Relaxed structures from a DFT study of P substituting for Si at the (011) twin boundary in MnP-type NiSi

They can include metastable forms and reference structures, such as a clean host or a free molecule. Learned potentials proposed many of the starting structures, and made any amorphous part.

A periodic cell (Ni48PSi47), relaxed in r2SCAN:
96
Lattice="10.2221 0 0 0 10.034 0 0 0 11.1379" pbc="T T T"
P 0.93 0.836 0.422
Si 6.016 0.837 0.459
Si 0.908 4.182 0.473
Si 6.023 4.182 0.467
Si 0.908 7.525 0.472
Si 6.023 7.525 0.467
Ni 2.501 9.22 1.05
Ni 2.502 2.488 1.05
Ni 7.629 2.502 1.051
Ni 2.513 5.854 1.053
Ni 7.63 5.854 1.054
Ni 7.629 9.206 1.052
Ni 10.2 2.446 1.707
Ni 5.07 2.506 1.733
Ni 5.069 5.853 1.733
Ni 10.178 5.853 1.735
Ni 5.07 9.2 1.734
Ni 10.2 9.259 1.707
Si 3.481 0.837 2.342
Si 8.554 0.837 2.346
Si 3.461 4.174 2.313
Si 8.597 4.165 2.308
Si 3.461 7.534 2.313
Si 8.596 7.542 2.308
Si 1.636 5.853 3.247
Si 6.756 5.853 3.243
Si 1.643 2.501 3.26
Si 6.752 2.514 3.25
Si 1.643 9.206 3.26
Si 6.752 9.193 3.251
Ni 0.035 0.837 3.845
Ni 5.158 0.837 3.845
Ni 0.04 4.169 3.83
Ni 5.148 4.182 3.831
Ni 0.04 7.539 3.83
Ni 5.148 7.526 3.831
Ni 2.602 0.836 4.53
Ni 7.7 0.836 4.526
Ni 2.593 4.181 4.513
Ni 7.71 4.183 4.512
Ni 2.593 7.526 4.513
Ni 7.71 7.523 4.512
Si 4.202 2.513 5.107
Si 9.305 2.508 5.111
Si 4.197 5.854 5.1
Si 9.313 5.853 5.096
Si 4.202 9.194 5.107
Si 9.305 9.199 5.111
Si 0.913 0.837 6.036
Si 6.022 0.837 6.043
Si 0.914 4.179 6.032
Si 6.027 4.181 6.028
Si 0.914 7.528 6.032
Si 6.028 7.526 6.028
Ni 2.518 2.513 6.619
Ni 7.626 2.508 6.627
Ni 2.515 5.854 6.618
Ni 7.629 5.854 6.615
Ni 2.518 9.195 6.619
Ni 7.626 9.201 6.627
Ni 5.072 2.513 7.305
Ni 10.181 2.508 7.305
Ni 5.07 5.853 7.296
Ni 10.184 5.853 7.297
Ni 5.073 9.193 7.305
Ni 10.181 9.198 7.305
Si 3.469 0.837 7.887
Si 8.583 0.837 7.899
Si 3.469 4.186 7.89
Si 8.58 4.183 7.889
Si 3.469 7.521 7.89
Si 8.58 7.524 7.889
Si 1.651 2.52 8.8
Si 6.752 2.512 8.823
Si 1.639 5.853 8.82
Si 6.748 5.853 8.807
Si 1.651 9.187 8.799
Si 6.752 9.194 8.823
Ni 0.044 0.838 9.426
Ni 5.146 0.837 9.405
Ni 0.04 4.175 9.408
Ni 5.148 4.185 9.407
Ni 0.04 7.533 9.408
Ni 5.148 7.523 9.407
Ni 2.571 0.836 10.09
Ni 7.709 0.836 10.09
Ni 2.592 4.179 10.09
Ni 7.701 4.195 10.086
Ni 2.592 7.528 10.089
Ni 7.7 7.511 10.086
Si 4.197 2.511 10.675
Si 9.285 2.521 10.659
Si 4.192 5.853 10.676
Si 9.315 5.853 10.676
Si 4.197 9.195 10.675
Si 9.285 9.186 10.659

A periodic cell (Ni80PSi79), relaxed in r2SCAN with the first 24 atoms held:
160
Lattice="5.111 6.4961 0 -5.111 6.4961 0 0 0 28.746" pbc="T T T"
Ni 1.278 2.086 0
Ni -1.278 2.733 0
Ni -1.278 5.334 0
Ni 3.833 5.334 0
Ni -3.833 5.981 0
Ni 1.278 5.981 0
Ni 1.278 8.582 0
Ni -1.278 9.229 0
Si -0.401 0.762 0.951
Si 0.401 4.01 0.951
Si -0.401 7.258 0.951
Si 0.401 10.507 0.951
Si -2.846 5.54 1.96
Si 2.265 5.54 1.96
Si -2.265 8.788 1.96
Si 2.846 8.788 1.96
Si -0.291 2.292 26.787
Si 0.291 5.54 26.787
Si -0.291 8.788 26.787
Si 0.291 12.036 26.787
Si -2.956 4.011 27.796
Si 2.155 4.01 27.796
Si -2.155 7.258 27.796
Si 2.956 7.258 27.796
Ni -1.219 4.212 2.687
Ni -3.893 7.46 2.688
Ni 1.218 7.46 2.686
Ni -1.218 10.708 2.686
Ni 1.316 3.664 3.071
Ni -1.317 6.912 3.07
Ni 3.795 6.912 3.07
Ni 1.316 10.16 3.071
Si -0.347 2.344 3.842
Si 0.345 5.594 3.841
Si -0.346 8.84 3.843
Si 0.345 12.089 3.842
Si -2.187 3.992 4.791
Si 2.925 3.991 4.789
Si -2.924 7.239 4.79
Si 2.185 7.239 4.789
Ni 1.241 2.693 5.589
Ni -1.241 5.942 5.59
Ni 3.869 5.941 5.587
Ni 1.24 9.188 5.59
Ni -1.318 2.106 5.924
Ni -3.794 5.355 5.925
Ni 1.315 5.355 5.922
Ni -1.316 8.602 5.926
Si 0.361 0.806 6.701
Si -0.368 4.054 6.7
Si 0.366 7.303 6.703
Si -0.365 10.552 6.701
Si -2.192 5.688 7.67
Si 2.915 5.691 7.665
Si -2.916 8.931 7.667
Si 2.195 8.941 7.669
Ni 1.235 4.385 8.43
Ni -1.236 7.632 8.445
Ni 3.87 7.638 8.446
Ni 1.237 10.887 8.445
Ni -1.313 3.81 8.787
Ni -3.799 7.048 8.782
Ni 1.315 7.051 8.789
Ni -1.317 10.302 8.78
Si 0.37 2.506 9.576
Si -0.351 5.75 9.6
Si 0.365 9.004 9.578
Si -0.375 12.248 9.584
Si -2.906 4.156 10.528
Si 2.195 4.161 10.513
Si -2.214 7.405 10.521
Si 2.901 7.405 10.524
Ni -1.243 2.833 11.29
Ni -3.874 6.085 11.304
Ni -1.249 9.341 11.294
Ni 1.254 6.09 11.364
Ni 1.337 2.297 11.684
Ni -1.336 5.54 11.692
Ni 3.758 5.534 11.689
Ni 1.335 8.782 11.68
Si -0.287 0.965 12.41
Si 0.268 4.19 12.409
Si -0.323 7.477 12.389
Si 0.293 10.702 12.401
Si -2.967 5.729 13.426
P 2.188 5.718 13.438
Si -2.156 8.964 13.419
Si 2.961 8.991 13.411
Ni 1.28 7.616 14.294
Ni 1.292 3.786 14.351
Ni -1.269 4.41 14.362
Ni -1.276 7.003 14.362
Ni 3.814 7.009 14.367
Ni -3.837 7.656 14.38
Ni 1.27 10.251 14.367
Ni -1.299 10.905 14.364
Si -0.391 2.49 15.32
Si 0.39 5.731 15.332
Si -0.39 8.964 15.314
Si 0.389 12.224 15.327
Si -2.853 4.193 16.332
Si 2.254 4.182 16.349
Si -2.263 7.438 16.33
Si 2.865 7.451 16.351
Ni 1.216 2.26 17.076
Ni -1.224 5.517 17.07
Ni 3.89 5.515 17.072
Ni 1.221 8.77 17.066
Ni -1.314 2.828 17.442
Ni -3.798 6.068 17.443
Ni 1.317 6.075 17.432
Ni -1.313 9.313 17.438
Si -0.352 0.891 18.223
Si 0.352 4.143 18.218
Si -0.347 7.387 18.217
Si 0.345 10.636 18.22
Si -2.19 5.744 19.169
Si 2.921 5.743 19.169
Si -2.921 8.99 19.17
Si 2.19 8.992 19.168
Ni -1.239 3.796 19.962
Ni -3.871 7.043 19.964
Ni 1.241 7.043 19.964
Ni -1.241 10.29 19.965
Ni 1.317 4.378 20.304
Ni -1.317 7.627 20.302
Ni 3.793 7.627 20.307
Ni 1.316 10.876 20.304
Si 0.361 2.433 21.08
Si -0.361 5.681 21.079
Si 0.362 8.929 21.079
Si -0.363 12.176 21.08
Si 2.918 4.05 22.046
Si -2.191 4.05 22.044
Si -2.919 7.298 22.045
Si 2.191 7.298 22.046
Ni -1.239 2.103 22.823
Ni -3.872 5.351 22.824
Ni 1.239 5.351 22.823
Ni -1.239 8.599 22.822
Ni 1.314 2.688 23.159
Ni -1.314 5.937 23.158
Ni 3.796 5.937 23.159
Ni 1.314 9.185 23.158
Si 0.369 0.74 23.957
Si -0.369 3.987 23.957
Si 0.369 7.236 23.957
Si -0.369 10.484 23.957
Si -2.901 5.592 24.905
Si 2.21 5.592 24.905
Si -2.21 8.84 24.905
Si 2.901 8.839 24.905
Ni 1.24 3.663 25.677
Ni -1.239 6.911 25.677
Ni 3.872 6.911 25.677
Ni 1.24 10.159 25.677
Ni -1.337 4.212 26.06
Ni -3.774 7.46 26.06
Ni 1.337 7.46 26.06
Ni -1.337 10.708 26.06

A periodic cell (Ni80PSi79), relaxed in r2SCAN with the first 24 atoms held:
160
Lattice="5.111 6.4961 0 -5.111 6.4961 0 0 0 28.746" pbc="T T T"
Ni 1.278 2.086 0
Ni -1.278 2.733 0
Ni -1.278 5.334 0
Ni 3.833 5.334 0
Ni -3.833 5.981 0
Ni 1.278 5.981 0
Ni 1.278 8.582 0
Ni -1.278 9.229 0
Si -0.401 0.762 0.951
Si 0.401 4.01 0.951
Si -0.401 7.258 0.951
Si 0.401 10.507 0.951
Si -2.846 5.54 1.96
Si 2.265 5.54 1.96
Si -2.265 8.788 1.96
Si 2.846 8.788 1.96
Si -0.291 2.292 26.787
Si 0.291 5.54 26.787
Si -0.291 8.788 26.787
Si 0.291 12.036 26.787
Si -2.956 4.011 27.796
Si 2.155 4.01 27.796
Si -2.155 7.258 27.796
Si 2.956 7.258 27.796
Ni -1.217 4.212 2.686
Ni -3.893 7.461 2.686
Ni 1.218 7.46 2.687
Ni -1.218 10.708 2.687
Ni 1.317 3.664 3.071
Ni -1.316 6.912 3.07
Ni 3.795 6.912 3.07
Ni 1.316 10.16 3.071
Si -0.346 2.344 3.842
Si 0.347 5.593 3.842
Si -0.346 8.84 3.844
Si 0.346 12.089 3.842
Si -2.185 3.992 4.789
Si 2.925 3.992 4.79
Si -2.923 7.241 4.789
Si 2.187 7.24 4.79
Ni 1.241 2.693 5.587
Ni -1.24 5.942 5.586
Ni 3.87 5.942 5.587
Ni 1.243 9.19 5.59
Ni -1.317 2.107 5.925
Ni -3.792 5.357 5.924
Ni 1.317 5.356 5.927
Ni -1.316 8.605 5.928
Si 0.364 0.808 6.701
Si -0.364 4.055 6.703
Si 0.364 7.304 6.704
Si -0.361 10.553 6.7
Si -2.191 5.693 7.664
Si 2.92 5.69 7.668
Si -2.92 8.94 7.667
Si 2.198 8.939 7.67
Ni -1.238 7.644 8.446
Ni 3.873 7.636 8.447
Ni 1.243 10.884 8.445
Ni 1.238 4.393 8.451
Ni -1.311 3.807 8.789
Ni -3.793 7.048 8.781
Ni 1.32 7.056 8.787
Ni -1.309 10.299 8.779
Si 0.37 2.496 9.569
Si -0.376 5.77 9.56
Si 0.372 9.004 9.586
Si -0.366 12.25 9.581
Si -2.897 4.151 10.528
Si 2.222 4.155 10.513
Si -2.209 7.406 10.535
Si 2.906 7.409 10.538
Ni -1.22 2.842 11.329
Ni -3.864 6.083 11.306
Ni 1.238 6.068 11.312
Ni -1.244 9.334 11.31
Ni 1.323 2.312 11.692
Ni -1.302 5.52 11.688
Ni 3.77 5.531 11.683
Ni 1.345 8.786 11.694
Si -0.284 0.943 12.43
P 0.31 4.217 12.373
Si -0.298 7.47 12.418
Si 0.296 10.708 12.413
Si -2.953 5.737 13.428
Si 2.173 5.765 13.426
Si -2.153 8.974 13.435
Si 2.956 8.967 13.445
Ni 1.254 3.803 14.311
Ni -1.283 4.408 14.382
Ni -1.28 7.015 14.381
Ni 3.841 7.012 14.396
Ni -3.834 7.661 14.387
Ni 1.27 7.659 14.376
Ni 1.276 10.258 14.373
Ni -1.284 10.907 14.36
Si -0.384 2.493 15.34
Si 0.394 5.742 15.336
Si -0.408 8.987 15.33
Si 0.401 12.223 15.332
Si -2.842 4.198 16.334
Si 2.242 4.178 16.305
Si -2.269 7.444 16.342
Si 2.842 7.448 16.345
Ni 1.213 2.257 17.095
Ni -1.22 5.525 17.072
Ni 3.876 5.519 17.051
Ni 1.211 8.777 17.062
Ni -1.319 2.825 17.45
Ni 1.309 6.068 17.445
Ni -1.328 9.326 17.441
Ni -3.799 6.069 17.452
Si -0.36 0.885 18.222
Si 0.348 4.138 18.219
Si -0.351 7.397 18.221
Si 0.335 10.641 18.217
Si -2.188 5.746 19.171
Si 2.92 5.743 19.162
Si -2.924 8.992 19.18
Si 2.183 8.994 19.166
Ni -1.244 3.796 19.965
Ni -3.874 7.043 19.967
Ni 1.238 7.044 19.964
Ni -1.243 10.292 19.966
Ni 1.316 4.384 20.301
Ni -1.318 7.629 20.309
Ni 3.789 7.628 20.304
Ni 1.312 10.878 20.3
Si 0.358 2.436 21.08
Si -0.365 5.681 21.08
Si 0.361 8.931 21.079
Si -0.367 12.178 21.079
Si -2.196 4.052 22.044
Si 2.916 4.051 22.046
Si -2.921 7.301 22.047
Si 2.19 7.299 22.046
Ni -1.241 2.105 22.822
Ni -3.875 5.354 22.822
Ni 1.237 5.352 22.823
Ni -1.24 8.601 22.824
Ni 1.312 2.69 23.16
Ni -1.316 5.939 23.158
Ni 3.795 5.939 23.159
Ni 1.313 9.187 23.158
Si 0.367 0.742 23.958
Si -0.37 3.989 23.957
Si 0.367 7.238 23.957
Si -0.37 10.486 23.957
Si -2.903 5.592 24.905
Si 2.209 5.592 24.905
Si -2.21 8.84 24.905
Si 2.901 8.84 24.905
Ni 1.239 3.663 25.677
Ni -1.24 6.911 25.677
Ni 3.871 6.911 25.677
Ni 1.239 10.159 25.677
Ni -1.338 4.212 26.06
Ni -3.774 7.46 26.061
Ni 1.337 7.46 26.06
Ni -1.338 10.708 26.06

A slab (Ni80PSi79), relaxed in r2SCAN with the first 24 atoms held:
160
Lattice="5.111 6.4961 0 -5.111 6.4961 0 0 0 40.47" pbc="T T F"
Si -0.293 2.347 19.711
Si 0.298 5.595 19.711
Si -0.293 8.843 19.711
Si 0.298 12.091 19.711
Si -2.95 4.055 20.719
Si 2.161 4.055 20.719
Si -2.156 7.303 20.719
Si 2.955 7.303 20.719
Ni 1.278 2.13 21.662
Ni -1.276 2.772 21.68
Ni -1.273 5.379 21.662
Ni 3.838 5.378 21.662
Ni -3.829 6.02 21.68
Ni 1.282 6.02 21.68
Ni 1.278 8.627 21.662
Ni -1.276 9.268 21.68
Si -0.399 0.802 22.62
Si 0.404 4.05 22.62
Si -0.399 7.298 22.62
Si 0.404 10.546 22.62
Si -2.842 5.568 23.636
Si 2.269 5.568 23.636
Si -2.263 8.816 23.636
Si 2.848 8.816 23.636
Si -2.956 5.694 6.502
Si 2.155 5.694 6.502
Si -2.15 8.943 6.503
Si 2.961 8.943 6.503
Ni 1.284 3.747 7.286
Ni -1.278 6.996 7.285
Ni 3.833 6.995 7.285
Ni 1.284 10.243 7.286
Ni -1.343 4.384 7.514
Ni -3.763 7.632 7.513
Ni 1.348 7.632 7.513
Ni -1.343 10.881 7.514
Si -0.347 2.447 8.211
Si 0.352 5.695 8.211
Si -0.347 8.943 8.211
Si 0.352 12.191 8.211
Si -2.885 4.21 9.261
Si 2.226 4.21 9.261
Si -2.221 7.458 9.261
Si 2.89 7.458 9.26
Ni 1.234 2.276 10.027
Ni -1.228 5.524 10.027
Ni 3.883 5.524 10.027
Ni 1.234 8.773 10.027
Ni -1.305 2.852 10.344
Ni -3.801 6.1 10.344
Ni 1.31 6.1 10.344
Ni -1.305 9.348 10.344
Si -0.355 0.915 11.129
Si 0.36 4.163 11.129
Si -0.355 7.411 11.129
Si 0.36 10.66 11.129
Si -2.197 5.805 12.093
Si 2.914 5.806 12.093
Si -2.909 9.054 12.093
Si 2.202 9.053 12.093
Ni -1.236 3.862 12.882
Ni -3.869 7.11 12.881
Ni 1.242 7.11 12.881
Ni -1.236 10.358 12.882
Ni 1.319 4.447 13.208
Ni -1.314 7.695 13.208
Ni 3.797 7.695 13.208
Ni 1.319 10.943 13.208
Si 0.365 2.503 13.998
Si -0.36 5.751 13.998
Si 0.365 8.999 13.998
Si -0.36 12.247 13.998
Si -2.194 4.113 14.962
Si 2.917 4.113 14.962
Si -2.912 7.36 14.962
Si 2.199 7.36 14.962
Ni -1.236 2.167 15.737
Ni -3.87 5.416 15.737
Ni 1.241 5.416 15.737
Ni -1.236 8.664 15.737
Ni 1.317 2.748 16.085
Ni -1.312 5.996 16.085
Ni 3.799 5.996 16.085
Ni 1.317 9.244 16.085
Si 0.369 0.801 16.876
Si -0.363 4.049 16.876
Si 0.368 7.298 16.876
Si -0.363 10.545 16.875
Si -2.904 5.647 17.825
Si 2.208 5.647 17.825
Si -2.202 8.895 17.825
Si 2.909 8.895 17.825
Ni 1.243 3.716 18.601
Ni -1.237 6.964 18.601
Ni 3.873 6.964 18.601
Ni 1.243 10.212 18.601
Ni -1.333 4.27 18.977
Ni -3.772 7.518 18.977
Ni 1.339 7.518 18.977
Ni -1.333 10.766 18.976
Ni -1.216 4.238 24.355
Ni -3.891 7.486 24.355
Ni 1.221 7.485 24.356
Ni -1.215 10.735 24.359
Ni 1.319 3.691 24.741
Ni -1.312 6.94 24.742
Ni 3.798 6.94 24.747
Ni 1.318 10.188 24.744
Si -0.339 2.371 25.513
Si 0.347 5.617 25.515
Si -0.339 8.866 25.515
Si 0.344 12.115 25.518
Si -2.189 4.015 26.464
Si 2.927 4.017 26.467
Si -2.92 7.263 26.462
Si 2.187 7.262 26.466
Ni 1.245 2.714 27.264
Ni -1.235 5.963 27.258
Ni 3.869 5.962 27.274
Ni 1.241 9.206 27.271
Ni -1.317 2.127 27.591
Ni -3.791 5.379 27.597
Ni 1.319 5.375 27.602
Ni -1.313 8.624 27.594
Si 0.363 0.828 28.37
Si -0.358 4.075 28.362
Si 0.353 7.319 28.39
Si -0.352 10.567 28.385
Si -2.186 5.681 29.34
Si 2.906 5.667 29.348
Si -2.905 8.925 29.342
Si 2.194 8.924 29.346
Ni 1.245 4.357 30.138
Ni -1.247 7.618 30.149
Ni 3.862 7.605 30.109
Ni 1.255 10.868 30.132
Ni -1.324 3.783 30.417
Ni -3.78 7.033 30.433
Ni -1.325 10.288 30.448
Ni 1.327 7.036 30.46
Si 0.322 2.458 31.199
Si -0.335 5.714 31.21
Si 0.345 8.983 31.21
Si -0.331 12.223 31.198
Si -2.874 3.969 32.263
Si 2.165 3.961 32.286
Si -2.207 7.203 32.282
Si 2.914 7.228 32.264
Ni -3.902 5.903 32.944
Ni -1.216 9.155 32.929
Ni -1.173 2.672 32.994
Ni 1.212 5.897 32.971
Ni 1.259 2.031 33.189
Ni -1.23 5.248 33.206
Ni 3.83 5.257 33.158
Ni 1.286 8.519 33.186
Si 0.394 10.461 33.95
Si -0.414 0.7 33.975
P 0.427 3.977 34.042
Si -0.397 7.23 33.961

A slab (Ni80PSi79), relaxed in r2SCAN with the first 24 atoms held:
160
Lattice="5.111 6.4961 0 -5.111 6.4961 0 0 0 40.47" pbc="T T F"
Si -0.293 2.347 19.711
Si 0.298 5.595 19.711
Si -0.293 8.843 19.711
Si 0.298 12.091 19.711
Si -2.95 4.055 20.719
Si 2.161 4.055 20.719
Si -2.156 7.303 20.719
Si 2.955 7.303 20.719
Ni 1.278 2.13 21.662
Ni -1.276 2.772 21.68
Ni -1.273 5.379 21.662
Ni 3.838 5.378 21.662
Ni -3.829 6.02 21.68
Ni 1.282 6.02 21.68
Ni 1.278 8.627 21.662
Ni -1.276 9.268 21.68
Si -0.399 0.802 22.62
Si 0.404 4.05 22.62
Si -0.399 7.298 22.62
Si 0.404 10.546 22.62
Si -2.842 5.568 23.636
Si 2.269 5.568 23.636
Si -2.263 8.816 23.636
Si 2.848 8.816 23.636
Si -2.957 5.717 6.498
Si 2.154 5.717 6.498
Si -2.151 8.965 6.5
Si 2.961 8.965 6.498
Ni 1.282 3.77 7.282
Ni -1.278 7.018 7.28
Ni 3.833 7.018 7.281
Ni 1.282 10.266 7.281
Ni -1.343 4.407 7.509
Ni -3.764 7.655 7.509
Ni 1.347 7.655 7.509
Ni -1.343 10.903 7.51
Si -0.348 2.469 8.208
Si 0.351 5.717 8.208
Si -0.347 8.965 8.208
Si 0.352 12.213 8.208
Si -2.885 4.229 9.258
Si 2.226 4.23 9.258
Si -2.221 7.478 9.257
Si 2.889 7.478 9.258
Ni 1.233 2.295 10.024
Ni -1.228 5.543 10.025
Ni 3.883 5.544 10.024
Ni 1.233 8.792 10.025
Ni -1.306 2.87 10.343
Ni -3.801 6.119 10.342
Ni 1.31 6.119 10.343
Ni -1.306 9.367 10.342
Si -0.355 0.933 11.128
Si 0.36 4.181 11.127
Si -0.356 7.429 11.128
Si 0.36 10.678 11.127
Si -2.197 5.821 12.091
Si 2.914 5.821 12.091
Si -2.909 9.069 12.091
Si 2.201 9.069 12.091
Ni -1.236 3.877 12.88
Ni -3.87 7.125 12.88
Ni 1.241 7.125 12.88
Ni -1.236 10.373 12.88
Ni 1.318 4.461 13.207
Ni -1.315 7.71 13.208
Ni 3.797 7.71 13.208
Ni 1.319 10.958 13.208
Si 0.365 2.517 13.998
Si -0.361 5.764 13.998
Si 0.365 9.013 13.998
Si -0.361 12.261 13.998
Si -2.194 4.122 14.961
Si 2.917 4.122 14.961
Si -2.912 7.37 14.961
Si 2.199 7.37 14.961
Ni -1.236 2.176 15.737
Ni -3.871 5.424 15.737
Ni 1.24 5.424 15.736
Ni -1.236 8.672 15.737
Ni 1.317 2.756 16.086
Ni -1.312 6.004 16.085
Ni 3.799 6.004 16.085
Ni 1.317 9.252 16.086
Si 0.368 0.809 16.876
Si -0.364 4.057 16.876
Si 0.369 7.305 16.876
Si -0.364 10.553 16.876
Si -2.904 5.649 17.825
Si 2.207 5.649 17.825
Si -2.202 8.898 17.825
Si 2.909 8.898 17.825
Ni 1.242 3.717 18.602
Ni -1.237 6.965 18.601
Ni 3.874 6.965 18.601
Ni 1.242 10.213 18.601
Ni -1.334 4.272 18.978
Ni -3.772 7.519 18.978
Ni 1.339 7.519 18.978
Ni -1.334 10.768 18.977
Ni -1.214 4.24 24.357
Ni -3.89 7.486 24.354
Ni 1.221 7.486 24.356
Ni -1.215 10.736 24.357
Ni 1.319 3.692 24.741
Ni -1.31 6.94 24.743
Ni 3.798 6.94 24.745
Ni 1.319 10.19 24.745
Si -0.341 2.372 25.514
Si 0.349 5.619 25.517
Si -0.339 8.869 25.515
Si 0.345 12.116 25.519
Si -2.181 4.022 26.467
Si 2.926 4.024 26.465
Si -2.916 7.266 26.461
Si 2.194 7.276 26.466
Ni 1.243 2.718 27.256
Ni -1.232 5.964 27.267
Ni 3.872 5.969 27.277
Ni 1.243 9.22 27.271
Ni -1.311 2.143 27.601
Ni -3.792 5.381 27.601
Ni 1.323 5.386 27.604
Ni -1.316 8.634 27.594
Si 0.369 0.836 28.369
Si -0.327 4.078 28.4
Si 0.357 7.332 28.375
Si -0.359 10.573 28.392
Si -2.19 5.682 29.337
Si 2.91 5.68 29.348
Si -2.92 8.949 29.336
Si 2.198 8.937 29.345
Ni -1.253 7.63 30.122
Ni 3.865 7.619 30.104
Ni 1.255 10.874 30.137
Ni 1.27 4.376 30.227
Ni -1.312 3.797 30.448
Ni -3.773 7.05 30.439
Ni 1.329 7.047 30.441
Ni -1.339 10.299 30.46
Si 0.32 2.454 31.209
Si -0.356 5.752 31.195
Si 0.334 8.982 31.202
Si -0.322 12.24 31.2
Si 2.921 7.226 32.244
Si -2.902 3.957 32.27
Si -2.195 7.19 32.266
P 2.22 3.948 32.35
Ni 1.236 5.865 32.901
Ni -1.195 2.655 32.958
Ni -3.905 5.899 32.956
Ni -1.223 9.154 32.953
Ni 1.295 2.025 33.176
Ni -1.258 5.247 33.178
Ni 3.837 5.245 33.168
Ni 1.268 8.494 33.172
Si -0.399 0.716 33.976
Si 0.394 3.953 34.037
Si -0.379 7.178 33.972
Si 0.423 10.447 33.992

A slab (Ni80PSi79), relaxed in r2SCAN with the first 24 atoms held:
160
Lattice="5.111 6.4961 0 -5.111 6.4961 0 0 0 40.47" pbc="T T F"
Si -0.293 2.347 19.711
Si 0.298 5.595 19.711
Si -0.293 8.843 19.711
Si 0.298 12.091 19.711
Si -2.95 4.055 20.719
Si 2.161 4.055 20.719
Si -2.156 7.303 20.719
Si 2.955 7.303 20.719
Ni 1.278 2.13 21.662
Ni -1.276 2.772 21.68
Ni -1.273 5.379 21.662
Ni 3.838 5.378 21.662
Ni -3.829 6.02 21.68
Ni 1.282 6.02 21.68
Ni 1.278 8.627 21.662
Ni -1.276 9.268 21.68
Si -0.399 0.802 22.62
Si 0.404 4.05 22.62
Si -0.399 7.298 22.62
Si 0.404 10.546 22.62
Si -2.842 5.568 23.636
Si 2.269 5.568 23.636
Si -2.263 8.816 23.636
Si 2.848 8.816 23.636
Si -2.947 5.711 6.477
Si 2.155 5.729 6.479
Si 2.959 8.938 6.478
Si -2.151 8.953 6.482
Ni 1.289 3.767 7.248
Ni -1.275 7.011 7.28
Ni 1.291 10.256 7.266
Ni 3.803 7.016 7.379
Ni -1.352 4.392 7.502
Ni -3.765 7.648 7.517
Ni -1.344 10.897 7.49
Ni 1.364 7.645 7.587
Si -0.332 2.483 8.2
Si 0.345 5.688 8.188
Si -0.35 8.968 8.199
Si 0.368 12.194 8.179
Si -2.889 4.242 9.248
Si 2.227 4.216 9.232
Si -2.216 7.483 9.255
P 2.873 7.498 9.292
Ni 1.228 2.294 10.024
Ni -1.227 5.545 10.023
Ni 3.865 5.588 9.985
Ni 1.253 8.791 10.032
Ni -1.31 2.856 10.333
Ni -3.804 6.122 10.329
Ni 1.318 6.131 10.32
Ni -1.306 9.374 10.334
Si -0.334 0.937 11.145
Si 0.361 4.187 11.114
Si -0.36 7.433 11.13
Si 0.342 10.696 11.116
Si -2.197 5.826 12.088
Si 2.919 5.814 12.089
Si -2.906 9.07 12.091
Si 2.188 9.089 12.112
Ni -1.234 3.883 12.871
Ni -3.865 7.126 12.887
Ni 1.245 7.13 12.871
Ni -1.235 10.37 12.885
Ni 1.319 4.463 13.198
Ni -1.312 7.71 13.212
Ni 3.796 7.715 13.198
Ni 1.313 10.968 13.201
Si 0.364 2.522 13.997
Si -0.355 5.767 13.995
Si 0.367 9.017 14
Si -0.366 12.266 13.996
Si -2.195 4.124 14.956
Si 2.915 4.124 14.962
Si -2.911 7.375 14.967
Si 2.199 7.37 14.957
Ni -1.238 2.178 15.736
Ni -3.871 5.428 15.731
Ni 1.24 5.425 15.737
Ni -1.234 8.676 15.736
Ni 1.316 2.758 16.086
Ni -1.311 6.006 16.082
Ni 3.797 6.007 16.084
Ni 1.318 9.253 16.086
Si 0.368 0.811 16.876
Si -0.365 4.059 16.875
Si 0.369 7.306 16.876
Si -0.362 10.556 16.876
Si -2.904 5.65 17.821
Si 2.207 5.649 17.825
Si -2.202 8.898 17.824
Si 2.909 8.899 17.825
Ni 1.242 3.718 18.601
Ni -1.238 6.966 18.6
Ni 3.874 6.966 18.6
Ni 1.243 10.214 18.601
Ni -1.334 4.272 18.976
Ni -3.772 7.519 18.978
Ni 1.339 7.519 18.978
Ni -1.334 10.767 18.978
Ni -1.215 4.238 24.356
Ni -3.89 7.486 24.355
Ni 1.221 7.486 24.355
Ni -1.215 10.735 24.355
Ni 1.318 3.692 24.743
Ni -1.312 6.94 24.744
Ni 3.799 6.94 24.744
Ni 1.318 10.188 24.743
Si -0.339 2.371 25.516
Si 0.346 5.619 25.516
Si -0.339 8.867 25.516
Si 0.346 12.115 25.516
Si -2.186 4.019 26.465
Si 2.925 4.019 26.465
Si -2.919 7.267 26.465
Si 2.192 7.267 26.464
Ni 1.244 2.716 27.268
Ni -1.238 5.964 27.268
Ni 3.873 5.964 27.268
Ni 1.244 9.212 27.268
Ni -1.315 2.133 27.596
Ni -3.79 5.381 27.596
Ni 1.321 5.381 27.596
Ni -1.315 8.629 27.596
Si 0.357 0.828 28.377
Si -0.351 4.076 28.377
Si 0.357 7.324 28.377
Si -0.351 10.572 28.377
Si -2.192 5.677 29.346
Si 2.919 5.677 29.346
Si -2.913 8.925 29.345
Si 2.198 8.925 29.346
Ni 1.252 4.368 30.131
Ni -1.246 7.616 30.132
Ni 3.865 7.616 30.132
Ni 1.252 10.864 30.131
Ni -1.32 3.787 30.439
Ni -3.785 7.035 30.44
Ni 1.326 7.035 30.439
Ni -1.32 10.283 30.439
Si 0.34 2.475 31.211
Si -0.333 5.723 31.211
Si 0.34 8.971 31.211
Si -0.334 12.219 31.211
Si -2.898 3.957 32.262
Si 2.213 3.958 32.262
Si -2.207 7.205 32.262
Si 2.904 7.205 32.262
Ni -1.206 2.645 32.954
Ni -3.899 5.894 32.954
Ni 1.212 5.894 32.954
Ni -1.206 9.141 32.954
Ni 1.279 2.011 33.19
Ni -1.272 5.259 33.19
Ni 3.839 5.259 33.19
Ni 1.279 8.507 33.19
Si -0.4 0.709 33.965
Si 0.406 3.957 33.966
Si -0.4 7.205 33.965
Si 0.406 10.453 33.966
